Relaxed crystal structures

SmBr2F (R3m), relaxed in rev-vdW-DF2:
{"group": "R3m", "cell": {"a": 4.057, "c": 21.035}, "sites": [["Sm", "3a", 0, 0, 0], ["Br", "3a", 0, 0, 0.2409], ["Br", "3a", 0, 0, 0.4258], ["F", "3a", 0, 0, 0.6666]]}

SnBr2F2 (I4/mmm), relaxed in rev-vdW-DF2:
{"group": "I4/mmm", "cell": {"a": 4.231, "c": 14.772}, "sites": [["Sn", "2a", 0, 0, 0], ["F", "4c", 0, 0.5, 0], ["Br", "4e", 0, 0, 0.1668]]}

Sn3Br4F8 (P21/c), relaxed in rev-vdW-DF2:
{"group": "P2_1/c", "cell": {"a": 7.89, "b": 5.718, "c": 17.302, "beta": 113.95}, "sites": [["Sn", "2a", 0, 0, 0], ["Sn", "4e", -0.0214, 0.5025, 0.1616], ["F", "4e", -0.0475, 0.1831, 0.0918], ["F", "4e", 0.9503, 0.6923, 0.0495], ["F", "4e", 1.0002, 0.8214, 0.2274], ["F", "4e", 0.2574, 0.9783, 0.0727], ["Br", "4e", 0.3165, 0.4877, 0.2079], ["Br", "4e", 0.6404, 0.5077, 0.1126]]}

PtBr2F2 (Pmna), relaxed in rev-vdW-DF2:
{"group": "Pmna", "cell": {"a": 6.751, "b": 5.308, "c": 5.266}, "sites": [["Pt", "2a", 0, 0, 0], ["Br", "4g", 0.25, 0.2428, 0.25], ["F", "4h", 0, 0.2936, 0.7721]]}

PtBr2F2 (P21/c), relaxed in rev-vdW-DF2:
{"group": "P2_1/c", "cell": {"a": 6.214, "b": 11.659, "c": 6.471, "beta": 120.84}, "sites": [["Pt", "4e", 0.8623, 0.1387, 0.9531], ["Br", "4e", 0.0171, 0.1766, 0.6752], ["Br", "4e", 0.724, 0.9452, 0.7637], ["F", "4e", 0.747, 0.0889, 0.1699], ["F", "4e", 0.5263, 0.1991, 0.7272]]}

Pt2Br3F5 (P21), relaxed in rev-vdW-DF2:
{"group": "P2_1", "cell": {"a": 6.164, "b": 11.449, "c": 5.907, "beta": 116.89}, "sites": [["Pt", "2a", 0.8667, 0.142, 0.2187], ["Pt", "2a", 0.1678, 0.8727, 0.2453], ["Br", "2a", 0.769, 0.9583, 0.9595], ["Br", "2a", 0.2859, 0.0644, 0.4361], ["Br", "2a", 0.9704, 0.8169, 0.509], ["F", "2a", 0.797, 0.066, 0.4699], ["F", "2a", 0.3066, 0.9224, 0.0222], ["F", "2a", 0.53, 0.1936, 1.035], ["F", "2a", 0.4831, 0.8041, 0.4794], ["F", "2a", 0.9437, 0.2135, 0.9457]]}

Pt2Br3F5 (P2/c), relaxed in rev-vdW-DF2:
{"group": "P2/n", "cell": {"a": 6.103, "b": 5.576, "c": 11.367, "beta": 103.32}, "sites": [["Pt", "4g", 0.9433, 0.0918, 0.1388], ["Br", "2e", 0.25, 0.8371, 0.25], ["Br", "4g", 0.1758, 0.2368, 0.0073], ["F", "2f", 0.75, 0.9485, 0.25], ["F", "4g", 0.6871, 0.278, 0.0454], ["F", "4g", 0.0185, 0.3685, 0.2459]]}

Pt2Br3F5 (P-1), relaxed in rev-vdW-DF2:
{"group": "P-1", "cell": {"a": 6.093, "b": 5.579, "c": 11.373, "alpha": 88.04, "beta": 103.25, "gamma": 90.34}, "sites": [["Pt", "2i", 0.9533, 0.091, 0.1394], ["Pt", "2i", 0.567, 0.0934, 0.3622], ["Br", "2i", 0.269, 0.8383, 0.2484], ["Br", "2i", 0.1709, 0.2398, 0.9987], ["Br", "2i", 0.3199, 0.2341, 0.4848], ["F", "2i", 0.7743, 0.9496, 0.2603], ["F", "2i", 0.6902, 0.2727, 0.0467], ["F", "2i", 0.8167, 0.2826, 0.4564], ["F", "2i", 0.0311, 0.3697, 0.2403], ["F", "2i", 0.4953, 0.3693, 0.2497]]}

PtBr2F2 (Cmmm), relaxed in rev-vdW-DF2:
{"group": "Cmmm", "cell": {"a": 7.178, "b": 7.29, "c": 3.667}, "sites": [["Pt", "2a", 0, 0, 0], ["Br", "4h", 0.2339, 0, 0.5], ["F", "4i", 0, 0.2709, 0]]}

PtBr2F2 (C2/c), relaxed in rev-vdW-DF2:
{"group": "C2/c", "cell": {"a": 10.989, "b": 6.23, "c": 6.257, "beta": 98.57}, "sites": [["Pt", "4e", 0, 0.1382, 0.25], ["Br", "8f", 0.1289, 0.8619, 0.1127], ["F", "8f", 0.1062, 0.3586, 0.1486]]}

PtBr2F2 (P21/c), relaxed in rev-vdW-DF2:
{"group": "P2_1/c", "cell": {"a": 5.689, "b": 12.07, "c": 6.203, "beta": 97.35}, "sites": [["Pt", "4e", 0.8985, 0.138, 1.0246], ["Br", "4e", 0.0774, 0.1905, 0.6986], ["Br", "4e", 0.7358, 0.9651, 0.8421], ["F", "4e", 0.7701, 0.0836, 0.2851], ["F", "4e", 0.5942, 0.21, 0.9284]]}

Pt2Br3F5 (P21), relaxed in rev-vdW-DF2:
{"group": "P2_1", "cell": {"a": 5.586, "b": 10.823, "c": 6.126, "beta": 93.94}, "sites": [["Pt", "2a", 0.9175, 0.1405, 0.3752], ["Pt", "2a", 0.0946, 0.8734, 0.0751], ["Br", "2a", 0.7607, 1.0221, 0.0428], ["Br", "2a", 0.2674, 0.0018, 0.3668], ["Br", "2a", 0.8579, 0.7486, 0.3155], ["F", "2a", 0.7732, 0.0206, 0.5594], ["F", "2a", 0.2587, 0.9742, 0.865], ["F", "2a", 0.6274, 0.2403, 0.3868], ["F", "2a", 0.3788, 0.7655, 0.0965], ["F", "2a", 0.0681, 0.2686, 1.1822]]}

PtBr2F2 (P21/c), relaxed in r2SCAN+rVV10:
{"group": "P2_1/c", "cell": {"a": 5.478, "b": 11.004, "c": 6.538, "beta": 92.9}, "sites": [["Pt", "4e", 0.9309, 0.1328, 0.1484], ["Br", "4e", 0.1635, 0.2721, 0.9404], ["Br", "4e", 0.7474, 0.0224, 0.8465], ["F", "4e", 0.7568, 0.0266, 0.3293], ["F", "4e", 0.649, 0.2406, 0.1508]]}

Pt4Br5F11 (P1), relaxed in r2SCAN+rVV10:
{"group": "P1", "cell": {"a": 5.629, "b": 10.586, "c": 5.97, "alpha": 92.93, "beta": 96.4, "gamma": 91.41}, "sites": [["Pt", "1a", 0.9175, 0.1405, 0.385], ["Pt", "1a", 0.1003, 0.8661, 0.1072], ["Pt", "1a", 0.0981, 0.625, 0.6341], ["Pt", "1a", 0.9134, 0.3548, 0.9074], ["Br", "1a", 0.7643, 0.0088, 0.0605], ["Br", "1a", 0.2724, 0.0107, 0.4074], ["Br", "1a", 0.8683, 0.7422, 0.3429], ["Br", "1a", 0.2687, 0.4954, 0.9431], ["Br", "1a", 0.7457, 0.4832, 0.6171], ["F", "1a", 0.7809, 0.0285, 0.5789], ["F", "1a", 0.2554, 0.9651, 0.8974], ["F", "1a", 0.6297, 0.236, 0.3705], ["F", "1a", 0.3791, 0.7623, 0.138], ["F", "1a", 0.2328, 0.5102, 0.4295], ["F", "1a", 0.7811, 0.4603, 0.126], ["F", "1a", 0.3851, 0.7307, 0.645], ["F", "1a", 0.6257, 0.2484, 0.8779], ["F", "1a", 0.0677, 0.2568, 0.1765], ["F", "1a", 0.0616, 0.2435, 0.6747], ["F", "1a", 0.9473, 0.7468, 0.8462]]}

Pt2Br3F5 (P2/c), relaxed in r2SCAN+rVV10:
{"group": "P2/c", "cell": {"a": 6.13, "b": 5.532, "c": 10.836, "beta": 97.68}, "sites": [["Pt", "4g", 0.3107, 0.0935, 0.3664], ["Br", "2e", 0, 0.8713, 0.25], ["Br", "4g", 0.3514, 0.2498, 0.0098], ["F", "2f", 0.5, 0.9285, 0.25], ["F", "4g", 0.1343, 0.2477, 0.4756], ["F", "4g", 0.2752, 0.381, 0.2629]]}

Pt4Br5F11 (P1), relaxed in r2SCAN+rVV10:
{"group": "P1", "cell": {"a": 6.087, "b": 11.042, "c": 5.671, "alpha": 94.09, "beta": 114.53, "gamma": 88.71}, "sites": [["Pt", "1a", 0.8667, 0.142, 0.226], ["Pt", "1a", 0.1809, 0.8714, 0.238], ["Pt", "1a", 0.1591, 0.6279, 0.7428], ["Pt", "1a", 0.8567, 0.3623, 0.7561], ["Br", "1a", 0.7887, 0.9558, 0.9577], ["Br", "1a", 0.2817, 0.0712, 0.4555], ["Br", "1a", 0.9798, 0.807, 0.4994], ["Br", "1a", 0.2732, 0.4375, -0.0319], ["Br", "1a", 0.7445, 0.5472, 0.5414], ["F", "1a", 0.7813, 0.0708, 0.4724], ["F", "1a", 0.3279, 0.9234, 0.0178], ["F", "1a", 0.5388, 0.1948, 0.0422], ["F", "1a", 0.4889, 0.8066, 0.4646], ["F", "1a", 0.9675, 0.2105, 0.9623], ["F", "1a", 0.2251, 0.5524, 0.4665], ["F", "1a", 0.7827, 0.4302, 1.0309], ["F", "1a", 0.4892, 0.6857, 0.9186], ["F", "1a", 0.528, 0.3014, 0.5719], ["F", "1a", 0.0891, 0.7035, 0.0412], ["F", "1a", 0.9479, 0.2968, 0.4634]]}

Pt4Br7F9 (P1), relaxed in r2SCAN+rVV10:
{"group": "P1", "cell": {"a": 5.779, "b": 11.841, "c": 6.003, "alpha": 86.91, "beta": 103.72, "gamma": 79.91}, "sites": [["Pt", "1a", 0.898, 0.1394, 0.02], ["Pt", "1a", 0.0904, 0.8477, 0.9338], ["Pt", "1a", 0.8922, 0.3539, 0.5449], ["Pt", "1a", 0.0713, 0.6178, 0.4595], ["Br", "1a", 0.7327, 1.0005, 0.7604], ["Br", "1a", 0.2826, -0.0013, 0.1333], ["Br", "1a", 0.7167, 0.5315, 0.3025], ["Br", "1a", 0.2527, 0.4346, 0.7003], ["Br", "1a", 0.1017, 0.2706, 0.2653], ["Br", "1a", 0.8996, 0.8101, 0.2459], ["Br", "1a", 0.8798, 0.6983, 0.753], ["F", "1a", 0.7915, 0.071, 0.2634], ["F", "1a", 0.2317, 0.888, 0.6848], ["F", "1a", 0.5801, 0.2386, 0.9305], ["F", "1a", 0.3886, 0.7371, 0.0677], ["F", "1a", 0.7612, 0.424, 0.785], ["F", "1a", 0.2034, 0.5488, 0.2179], ["F", "1a", 0.6033, 0.2914, 0.4311], ["F", "1a", 0.3719, 0.6692, 0.5826], ["F", "1a", 0.0273, 0.2043, 0.7631]]}

Pt4Br7F9 (P1), relaxed in rev-vdW-DF2:
{"group": "P1", "cell": {"a": 5.813, "b": 11.93, "c": 6.041, "alpha": 86.9, "beta": 103.74, "gamma": 80.44}, "sites": [["Pt", "1a", 0.898, 0.1394, 0.02], ["Pt", "1a", 0.1037, 0.8489, 0.9397], ["Pt", "1a", 0.8901, 0.3556, 0.5432], ["Pt", "1a", 0.0848, 0.6174, 0.466], ["Br", "1a", 0.7402, -0.0045, 0.7666], ["Br", "1a", 0.2868, 1.0046, 0.1346], ["Br", "1a", 0.7248, 0.5347, 0.3058], ["Br", "1a", 0.2557, 0.4328, 0.7039], ["Br", "1a", 0.0975, 0.2746, 0.2619], ["Br", "1a", 0.9174, 0.8099, 0.2541], ["Br", "1a", 0.8957, 0.6971, 0.7602], ["F", "1a", 0.7971, 0.0697, 0.2678], ["F", "1a", 0.2414, 0.8914, 0.6876], ["F", "1a", 0.5754, 0.2341, 0.927], ["F", "1a", 0.4075, 0.7426, 0.0757], ["F", "1a", 0.7598, 0.4257, 0.7851], ["F", "1a", 0.2157, 0.5481, 0.2226], ["F", "1a", 0.5967, 0.2953, 0.4223], ["F", "1a", 0.3882, 0.668, 0.5929], ["F", "1a", 0.0217, 0.2038, 0.7583]]}

Pt4Br7F9 (Pm), relaxed in rev-vdW-DF2:
{"group": "Pm", "cell": {"a": 5.111, "b": 7.218, "c": 9.957, "beta": 91.72}, "sites": [["Pt", "2c", 0, 0.2424, 0], ["Pt", "2c", 0.4888, 0.2497, 0.4973], ["F", "1a", 0.1653, 0, 0.0873], ["Br", "1a", 0.7587, 0, 0.8713], ["Br", "1b", 0.2286, 0.5, 0.1282], ["Br", "1b", 0.7887, 0.5, 0.8855], ["Br", "1a", 0.2611, 0, 0.6183], ["Br", "1a", 0.6916, 0, 0.3646], ["Br", "1b", 0.2804, 0.5, 0.6281], ["Br", "1b", 0.7176, 0.5, 0.3765], ["F", "2c", 0.2037, 0.2536, 0.3606], ["F", "2c", 0.7734, 0.2472, 0.6361], ["F", "2c", 0.2741, 0.245, 0.8651], ["F", "2c", 0.7316, 0.2374, 0.1364]]}

Pt4Br7F9 (P2), relaxed in rev-vdW-DF2:
{"group": "P2", "cell": {"a": 6.587, "b": 5.285, "c": 10.467, "beta": 91.65}, "sites": [["Pt", "2e", 0.7656, -0.0171, 0.8828], ["Pt", "2e", 0.7442, 0, 0.3719], ["F", "1a", 0, 0.1426, 0], ["Br", "1c", 0.5, 0.2245, 0], ["Br", "1b", 0, 0.2439, 0.5], ["Br", "1d", 0.5, 0.2476, 0.5], ["Br", "2e", 0.985, 0.7455, 0.2445], ["Br", "2e", 0.4836, 0.7542, 0.2458], ["F", "2e", 0.7768, 0.2843, 0.7736], ["F", "2e", 0.7577, 0.6848, 0.9934], ["F", "2e", 0.7388, 0.2946, 0.2574], ["F", "2e", 0.7482, 0.7065, 0.4876]]}

Pt4Br7F9 (P2), relaxed in rev-vdW-DF2:
{"group": "P2", "cell": {"a": 6.389, "b": 5.512, "c": 11.598, "beta": 105.93}, "sites": [["Pt", "2e", 0.6876, 0.088, 0.8944], ["Pt", "2e", 0.7937, 0.9267, 0.6171], ["Br", "1a", 0, 0.8333, 0], ["F", "1c", 0.5, 0.943, 0], ["Br", "1d", 0.5, 0.1868, 0.5], ["Br", "1b", 0, 0.153, 0.5], ["Br", "2e", 0.907, 0.2439, 0.771], ["Br", "2e", 0.5643, 0.7638, 0.7443], ["F", "2e", 0.4322, 0.273, 0.803], ["F", "2e", 0.7704, 0.3675, 1.0016], ["F", "2e", 0.0414, 0.7307, 0.7101], ["F", "2e", 0.724, 0.6519, 0.505]]}
